Relaxed structures: amorphous Si52La40Zr8 oxynitride with 12% N

A learned potential made each cell by melting and quenching, and DFT then relaxed it at 0 K.

A cell of the glass, with its volume free (La15N7O56Si19Zr3), relaxed in r2SCAN+rVV10:
100
Lattice="11.1473 0 0 0 11.1473 0 0 0 11.1473" pbc="T T T"
O 6.507 5.768 0.228
La 1.533 10.081 0.363
O 3.721 0.563 0.512
O 1.947 7.652 0.455
O 6.362 0.438 0.623
O 10.288 10.288 0.572
O 7.715 9.216 0.68
O 10.549 6.156 0.972
O 3.098 3.02 1.34
La 1.573 4.87 1.409
Zr 9.646 8.244 1.403
O 6.371 3.295 1.485
Si 7.064 10.397 1.544
La 8.206 4.782 1.713
Si 3.029 1.458 1.764
O 1.531 0.848 1.943
La 5.919 7.528 2.136
O 8.239 7.183 2.308
O 8.134 0.044 2.441
O 2.821 9.27 2.437
N 0.097 9.017 2.512
O 5.872 9.878 2.523
La 10.393 0.222 2.83
O 8.72 2.796 2.926
O 3.995 1.138 3.032
La 6.439 1.716 3.047
O 4.166 5.621 3.097
Si 1.54 8.471 3.134
N 1.704 6.748 3.245
O 6.722 5.432 3.517
O 0.465 4.395 3.571
Si 5.304 4.958 4.068
Si 0.762 5.81 4.302
La 3.963 10.338 4.272
O 5.11 3.353 4.405
O 4.926 8.096 4.368
Si 8.941 2.668 4.533
Zr 3.332 6.853 4.7
O 2.011 8.82 4.749
O 10.305 1.821 4.762
O 9.779 10.062 4.798
O 10.669 6.687 4.886
O 9.065 4.232 5.087
O 7.646 1.955 5.18
O 4.934 5.624 5.512
O 1.793 5.446 5.575
La 0.944 2.902 5.715
O 1.79 0.761 5.767
O 7.095 9.808 5.764
O 4.94 1.142 5.941
Si 4.763 2.748 5.898
Si 8.704 9.696 5.986
La 6.445 7.576 6.241
La 0.511 10.213 6.332
Si 10.214 7.063 6.404
O 3.301 3.155 6.468
N 8.887 8.047 6.486
Si 8.87 4.568 6.653
O 3.552 7.302 6.69
O 5.782 3.336 7.036
O 7.444 5.274 7.092
O 10.015 5.601 7.132
O 0.432 7.661 7.194
O 9.278 10.692 7.202
O 9.033 3.167 7.405
O 2.73 9.838 7.37
La 7.303 1.263 7.69
Si 3.429 8.464 7.776
La 3.32 0.984 7.956
La 2.778 5.032 8.007
O 5.012 8.855 8.004
Si 6.407 4.428 8.105
N 0.62 2.996 8.17
N 5.281 5.458 8.843
Si 0.839 7.796 8.795
O 7.089 10.248 8.838
N 2.566 7.639 9.007
O 7.092 3.473 9.192
O 0.384 9.258 9.236
Zr 9.919 3.12 9.285
Si 5.988 9.212 9.283
N 5.177 1.245 9.396
O 2.958 3.067 9.394
O 9.095 1.375 9.492
O 0.304 6.406 9.488
O 6.679 7.752 9.526
Si 1.419 2.495 9.623
O 1.596 0.863 9.714
La 9.304 10.136 9.669
Si 5.823 6.475 10.102
O 9.332 4.91 10.207
O 4.984 9.801 10.427
O 2.867 5.394 10.548
Si 10.168 6.252 10.516
O 9.466 7.707 10.493
Si 2.97 7.014 10.586
Si 5.076 0.283 10.737
O 0.455 3.164 10.786
La 5.038 3.424 10.788
O 4.566 7.277 10.872

A cell of the glass, with its volume free (La14N8O53Si19Zr3), relaxed in r2SCAN+rVV10:
97
Lattice="11.0896 0 0 0 11.0896 0 0 0 11.0896" pbc="T T T"
O 8.544 2.423 0.247
La 5.839 4.147 0.17
La 10.503 6.419 0.205
Si 8.237 8.813 0.336
O 3.845 8.153 0.361
O 4.712 10.452 0.357
O 1.77 5.345 0.601
La 10.942 10.544 0.578
O 6.631 8.957 0.83
Si 2.325 8.456 0.916
O 10.927 3.078 1.254
N 2.233 10.018 1.545
N 9.342 8.927 1.609
O 6.704 1.502 1.721
Si 3.828 10.615 1.721
Si 8.274 1.885 1.847
O 4.149 5.459 1.762
O 7.007 5.446 1.922
Si 2.576 5.722 2.033
O 2.209 7.344 2.135
O 9.446 0.824 2.178
O 3.96 1.032 2.328
N 9.875 5.336 2.528
Si 10.192 3.654 2.601
La 5.437 7.323 2.582
N 8.515 3.235 2.848
Si 8.203 4.962 2.882
O 4.517 9.64 2.878
La 2.2 2.351 3.118
Si 8.605 9.277 3.086
O 1.905 4.862 3.201
O 7.416 10.325 3.277
O 7.782 7.852 3.443
O 1.181 0.404 3.732
O 11.037 3.116 3.887
La 5.862 0.553 4.009
O 3.748 7.142 4.178
La 2.381 9.323 4.181
O 9.737 9.609 4.289
O 7.88 5.46 4.431
O 0.442 7.741 4.415
La 10.38 0.94 4.841
La 0.056 5.49 4.797
Si 7.671 7.093 4.891
O 3.097 2.702 5.237
Si 10.343 8.416 5.318
O 3.987 10.734 5.357
O 7.859 1.049 5.487
N 6.081 7.076 5.476
Si 4.4 6.679 5.593
N 9.023 7.484 5.815
O 4.141 5.086 5.91
Si 3.036 3.949 6.29
O 1.194 0.753 6.534
O 1.548 4.617 6.543
O 9.748 4.844 6.626
O 0.054 8.911 6.637
O 3.631 7.576 6.715
Si 8.107 0.366 6.92
Zr 3.175 0.694 6.925
O 6.277 3.298 7.038
La 7.468 5.132 7.049
O 7.49 9.968 7.041
O 9.698 0.119 7.164
La 5.318 9.167 7.254
O 5.193 0.873 7.47
O 3.467 3.131 7.668
O 10.644 2.61 7.928
O 3.083 10.056 7.866
Si 6.139 2.071 8.025
Zr 10.987 4.545 8.131
O 7.602 1.272 8.201
O 7.118 7.301 8.181
La 9.248 8.718 8.229
Zr 0.246 0.8 8.347
La 1.748 8.169 8.453
O 10.918 6.575 8.832
O 2.293 1.419 9.038
Si 2.856 2.924 9.195
O 1.597 4.052 9.319
O 0.096 10.05 9.282
O 2.868 6.383 9.467
O 5.711 9.472 9.479
O 5.843 2.365 9.6
O 7.136 5.127 9.566
Si 7.114 6.751 9.717
O 10.099 4.224 10.114
O 10.793 1.478 10.347
Si 2.597 5.059 10.28
N 3.673 3.738 10.446
O 5.748 7.109 10.548
N 8.472 7.433 10.482
O 8.564 10.111 10.451
La 6.672 0.42 10.568
Si 10.104 2.817 10.905
Si 5.272 8.77 10.863
O 1.087 8.206 11.002

A cell of the glass, with its volume free (La15N7O56Si19Zr3), relaxed in r2SCAN+rVV10:
100
Lattice="11.1601 0 0 0 11.1601 0 0 0 11.1601" pbc="T T T"
N 1.048 5.747 0.085
La 9.599 5.223 0.192
O 2.815 3.406 0.316
O 5.104 5.265 0.357
O 7.392 9.373 0.432
O 10.975 9.419 0.62
O 10.129 3.21 0.893
O 4.822 1.798 0.985
La 5.463 10.615 1.153
O 2.819 10.169 1.403
O 9.713 0.219 1.523
La 8.261 2.121 1.733
Si 1.413 6.201 1.672
O 1.978 7.738 1.833
O 4.749 8.488 2.02
Si 10.493 10.044 2.04
Si 3.18 8.793 2.207
La 4.183 3.92 2.466
O 2.419 5.296 2.489
O 11.073 6.344 2.472
O 6.609 3.641 2.564
O 8.776 5.196 2.734
O 9.385 9.109 2.8
O 7.238 0.239 3.133
O 1.368 2.019 3.127
O 6.254 6.176 3.139
O 0.498 10.219 3.152
Si 7.217 4.934 3.296
O 4.66 0.613 3.608
Si 10.186 5.478 3.585
O 11.066 4.156 3.745
O 9.686 2.021 3.817
O 3.047 8.945 3.838
Si 0.133 2.589 3.931
La 2.391 0.151 4.196
Si 6.098 0.545 4.297
La 0.776 8.191 4.396
Zr 8.387 9.871 4.363
La 5.133 7.418 4.618
O 4.189 4.831 4.74
O 7.476 4.486 4.843
O 6.44 1.963 5.088
N 10.005 6.186 5.075
O 7.644 8.015 5.12
O 6.336 10.359 5.21
Si 9.586 1.598 5.44
O 9.904 8.799 5.493
N 0.123 2.045 5.633
N 9.047 0.082 5.736
Si 9.063 7.416 5.713
Si 7.185 3.219 5.769
O 2.737 6.741 5.769
Si 3.108 5.128 5.919
O 1.486 9.828 5.896
N 1.748 4.186 6.166
O 2.752 1.494 6.252
O 8.682 2.738 6.308
Si 1.57 2.574 6.549
O 5.994 6.503 6.598
O 6.459 3.804 7.106
La 10.797 4.786 7.382
O 4.042 4.935 7.375
O 8.996 7.087 7.354
Si 5.665 5.235 7.458
La 7.269 10.166 7.518
La 2.319 8.297 7.604
La 0.026 11.061 7.571
O 4.615 9.438 7.694
O 11.036 8.674 7.893
O 6.223 0.828 8.056
O 1.095 2.408 8.113
La 3.899 0.689 8.252
O 8.938 0.311 8.646
O 1.477 6.036 8.592
Si 9.803 7.918 8.551
O 2.065 10.398 8.659
La 7.669 2.322 9.086
O 5.972 5.314 9.08
O 9.945 3.841 9.237
Si 4.788 8.782 9.198
O 3.928 7.432 9.304
O 6.37 8.41 9.269
O 10.4 6.683 9.489
N 8.847 8.828 9.546
O 4.454 2.68 9.59
La 3.457 5.093 9.815
Si 0.862 6.766 9.941
O 1.45 8.244 10.048
N 0.03 0.284 10.116
O 4.482 9.984 10.237
Si 7.51 8.285 10.432
La 0.577 2.513 10.539
O 2.72 0.985 10.582
Zr 9.32 10.725 10.626
Si 6.458 5.328 10.671
Zr 1.612 10.238 10.685
O 7.488 4.102 10.902
O 7.442 6.677 10.88
O 7.793 0.975 10.957
Si 3.773 2.171 10.989

A cell of the glass, with its volume free (La14N8O53Si19Zr3), relaxed in r2SCAN+rVV10:
97
Lattice="11.0987 0 0 0 11.0987 0 0 0 11.0987" pbc="T T T"
Si 9.223 1.096 0.492
O 10.255 2.307 0.482
N 4.915 2.472 0.51
O 7.306 6.669 0.52
O 4.719 7.387 0.46
Si 8.519 5.513 0.556
O 2.229 2.022 0.664
Si 5.718 6.178 0.825
La 1.428 10.87 0.872
Si 10.188 7.98 0.961
O 0.614 8.525 1.093
N 9.941 6.285 1.21
O 3.388 9.566 1.331
La 2.497 7.121 1.37
Si 3.559 2.449 1.486
O 8.055 4.276 1.48
O 9.09 8.897 1.642
O 5.906 10.393 1.857
O 8.864 0.873 2.077
O 0.273 4.177 2.15
La 6.487 1.817 2.321
O 3.392 3.897 2.278
N 5.578 5.707 2.425
O 3.839 1.309 2.636
Si 10.715 5.614 2.653
O 0.386 1.185 2.78
Zr 4.153 10.448 3.001
Zr 10.105 2.758 3.051
O 1.914 10.308 3.135
O 0.809 6.549 3.232
Si 4.518 4.673 3.305
La 8.081 9.938 3.291
Zr 7.387 4.773 3.438
O 9.547 5.076 3.636
Si 0.771 0.069 3.906
O 8.208 2.833 3.855
N 5.693 3.656 4.016
O 5.972 0.306 4.134
O 10.567 10.324 4.329
O 3.455 5.365 4.352
O 8.723 8.011 4.51
O 3.816 9.105 4.51
O 6.211 8.454 4.817
O 10.829 2.832 4.896
O 7.115 5.933 5.137
O 1.566 0.772 5.166
La 2.223 7.228 5.246
Si 7.446 7.501 5.349
La 1.952 3.434 5.545
O 8.037 10.969 5.627
Si 6.451 0.338 5.72
Si 4.947 9.084 5.71
La 9.906 9.187 6.324
O 6.464 1.797 6.455
La 9.151 1.902 6.527
N 5.314 10.484 6.512
La 6.19 4.156 6.555
O 0.643 7.823 6.643
O 4.289 7.907 6.635
Si 1.31 0.505 6.803
O 7.673 7.885 6.881
O 10.829 0.267 7.037
O 4.05 3.378 6.981
N 2.098 5.2 7.232
N 2.359 10.399 7.3
O 1.842 1.935 7.381
O 8.414 4.064 7.522
La 4.201 1.041 7.924
Si 3.512 4.624 7.981
N 4.741 5.779 8.116
O 9.571 6.364 8.122
Si 4.413 7.416 8.215
O 8.402 1.475 8.614
Si 9.333 4.82 8.602
La 0.793 6.57 8.628
O 9.13 9.608 8.579
O 2.929 8.097 8.827
Si 2.277 9.668 8.766
O 10.784 4.213 8.936
O 5.557 8.265 8.98
La 7.792 7.59 9.072
O 6.145 2.898 9.265
O 5.997 0.324 9.383
O 0.712 9.546 9.405
Si 7.094 1.509 9.496
O 3.584 3.73 9.472
Si 10.199 9.682 9.744
O 3.074 10.571 9.876
O 8.567 5.108 10.069
Si 5.028 3.546 10.337
O 9.897 8.192 10.424
O 5.537 4.999 10.814
O 1.661 5.923 10.834
O 10.022 10.905 10.838
La 0.915 3.732 10.885
La 5.124 9.718 10.869
O 7.698 1.396 11.051

A cell of the glass, with its volume free (La15N7O56Si19Zr3), relaxed in r2SCAN+rVV10:
100
Lattice="11.2183 0 0 0 11.2183 0 0 0 11.2183" pbc="T T T"
Zr 4.964 4.847 0.01
O 4.446 2.543 0.057
Si 4.746 0.975 0.329
O 0.028 5.348 0.35
La 1.666 7.329 0.51
La 8.149 3.423 0.68
La 7.661 7.06 0.84
O 7.98 10.785 0.777
O 1.891 2.034 1.357
O 6.5 4.966 1.402
O 3.704 5.92 1.383
O 0.772 9.361 1.381
O 3.46 8.537 1.585
O 5.206 0.701 1.854
Si 10.752 5.176 1.937
O 9.149 8.932 2.141
La 2.335 10.793 2.147
O 11.117 3.61 2.234
N 9.194 5.738 2.159
Si 8.127 10.184 2.304
Si 3.975 7.204 2.36
Si 1.171 2.647 2.676
O 5.591 7.245 2.693
O 0.473 6.248 2.753
N 6.571 9.741 2.843
N 7.896 2.812 2.98
O 8.733 0.173 3.174
Si 5.432 10.995 3.244
O 0.726 1.275 3.425
O 2.235 3.51 3.572
Zr 9.977 7.408 3.599
O 3.173 7.094 3.746
Si 6.375 8.279 3.701
Si 7.879 1.433 3.863
La 7.391 4.893 3.916
O 7.792 7.507 3.863
N 3.929 10.793 3.925
O 6.317 0.876 4.128
La 4.071 2.193 4.527
La 1.836 5.517 4.868
O 9.727 5.908 4.909
O 0.584 7.699 4.923
O 5.087 4.299 4.963
O 5.692 8.571 5.114
O 9.644 8.911 5.123
O 11.179 3.692 5.324
O 8.554 1.347 5.377
La 11.154 1.212 5.577
La 3.306 8.826 5.584
O 0.773 10.199 5.721
Si 9.935 4.571 5.818
Si 11.117 8.867 5.853
O 8.476 3.952 5.976
O 6.704 6.089 6.034
O 2.17 1.479 6.072
Si 5.252 5.401 6.165
O 3.922 6.347 6.194
La 7.663 8.434 6.52
O 4.594 1.606 6.653
Si 8.034 0.98 6.911
O 7.515 10.684 6.945
Si 3.216 0.869 7.139
O 3.447 10.495 7.234
O 10.28 5.117 7.339
O 1.804 5.112 7.354
O 10.768 8.461 7.424
O 7.168 2.13 7.629
N 2.224 7.887 7.641
O 9.577 1.108 7.655
O 5.202 4.781 7.689
La 7.843 4.654 8.247
Si 0.448 5.001 8.237
Zr 3.432 6.236 8.346
O 5.048 7.918 8.289
O 7.583 7.194 8.527
Si 0.768 7.975 8.457
O 2.997 1.345 8.685
La 5.185 2.562 8.735
O 0.353 3.687 9.117
N 0.27 6.442 9.202
Si 9.541 1.212 9.315
Si 6.28 7.737 9.354
La 3.452 9.503 9.363
O 8.498 11.134 9.642
O 0.93 9.009 9.74
O 3.486 4.547 9.77
O 8.913 2.568 9.851
O 10.953 0.812 10.015
O 6.471 3.913 10.13
O 3.187 7.292 10.074
La 1.81 2.496 10.313
O 8.926 5.382 10.32
N 6.624 9.098 10.292
Si 10.315 6.183 10.436
O 5.874 6.549 10.439
O 6.011 0.584 10.509
Si 7.199 10.625 10.525
O 9.952 7.63 11.061
La 10.425 9.925 11.125
O 3.47 0.034 11.204

A cell of the glass, with its volume free (La16N8O58Si20Zr3), relaxed in r2SCAN+rVV10:
105
Lattice="11.3041 0 0 0 11.3041 0 0 0 11.3041" pbc="T T T"
Si 5.907 8.136 0.127
O 6.157 9.73 0.079
O 4.364 7.711 0.372
N 9.132 0.472 0.514
Si 4.781 3.941 0.499
O 8.334 5.628 0.55
Si 0.856 6.23 0.603
O 0.371 7.807 0.589
Si 9.641 4.548 0.668
Zr 2.5 8.514 1.006
O 3.03 10.351 0.974
O 5.997 3.075 1.339
N 11.018 5.233 1.282
O 6.726 7.599 1.447
O 0.204 2.433 1.714
O 9.041 3.406 1.735
O 3.768 4.35 1.676
O 2.114 6.366 1.662
Si 7.597 6.298 1.873
O 10.404 10.016 2.052
Si 9.209 11.118 2.087
La 1.202 0.22 2.206
La 5.354 10.262 2.351
Si 10.149 2.502 2.611
O 6.644 5.281 2.674
O 1.433 9.06 2.746
O 7.781 10.585 2.679
La 1.432 4.223 2.842
O 8.747 6.686 2.938
O 5.633 1.195 3.026
Si 6.065 2.774 3.022
La 10.668 8.028 3.129
N 9.757 0.999 3.23
O 3.938 8.266 3.306
La 4.499 5.938 3.43
O 3.241 10.892 3.44
O 1.91 2.042 3.73
O 7.47 2.817 3.851
O 10.479 3.476 3.924
O 4.982 3.492 4.037
Zr 2.556 9.277 4.415
La 8.511 4.866 4.504
O 0.761 5.923 4.477
La 7.89 0.449 4.804
La 3.882 1.247 4.765
O 5.829 10.532 4.923
O 0.935 10.868 4.93
O 9.443 9.132 5.125
O 6.177 6.041 5.247
O 0.868 8.264 5.439
La 0.375 1.949 5.477
O 3.263 5.001 5.667
O 10.009 6.719 5.82
Si 0.431 6.683 5.87
O 3.504 10.28 6.047
O 5.183 8.282 6.119
Si 5.064 9.891 6.214
O 2.823 2.49 6.319
Si 9.133 8.076 6.351
O 9.631 0.122 6.516
La 5.342 4.033 6.526
Si 6.201 7.076 6.529
Zr 0.028 10.029 6.506
O 0.84 3.944 6.663
Si 2.463 4.041 6.732
O 7.767 4.358 6.708
N 6.828 1.794 6.887
N 7.659 7.715 7.053
O 0.862 6.424 7.399
N 9.648 2.616 7.513
Si 7.988 2.933 7.515
O 5.709 10.698 7.517
O 9.989 8.79 7.563
O 5.584 6.125 7.746
N 0.379 0.579 7.838
Si 10.031 1.023 7.842
O 1.356 9.268 7.914
Si 5.918 0.978 8.084
O 4.529 1.824 8.341
N 3.205 4.206 8.309
O 4.018 8.63 8.476
La 0.021 4.387 8.831
Si 2.681 9.39 8.881
O 7.322 3.333 8.98
O 9.842 6.098 9.095
O 9.321 0.53 9.241
Si 1.346 0.593 9.236
Si 3.46 2.767 9.207
La 7.657 5.68 9.236
La 7.432 9.686 9.238
O 2.692 10.986 9.224
La 11.222 7.9 9.422
O 6.618 0.617 9.496
O 1.95 2.107 9.471
La 3.807 6.462 9.457
O 6.527 7.602 10.039
O 2.198 8.517 10.198
O 9.629 9.534 10.275
O 1.331 5.833 10.381
O 0.347 0.112 10.507
O 9.588 3.761 10.556
Si 10.009 11.08 10.584
O 4.099 2.894 10.712
O 5.417 5.094 10.86
La 7.713 2.158 10.99
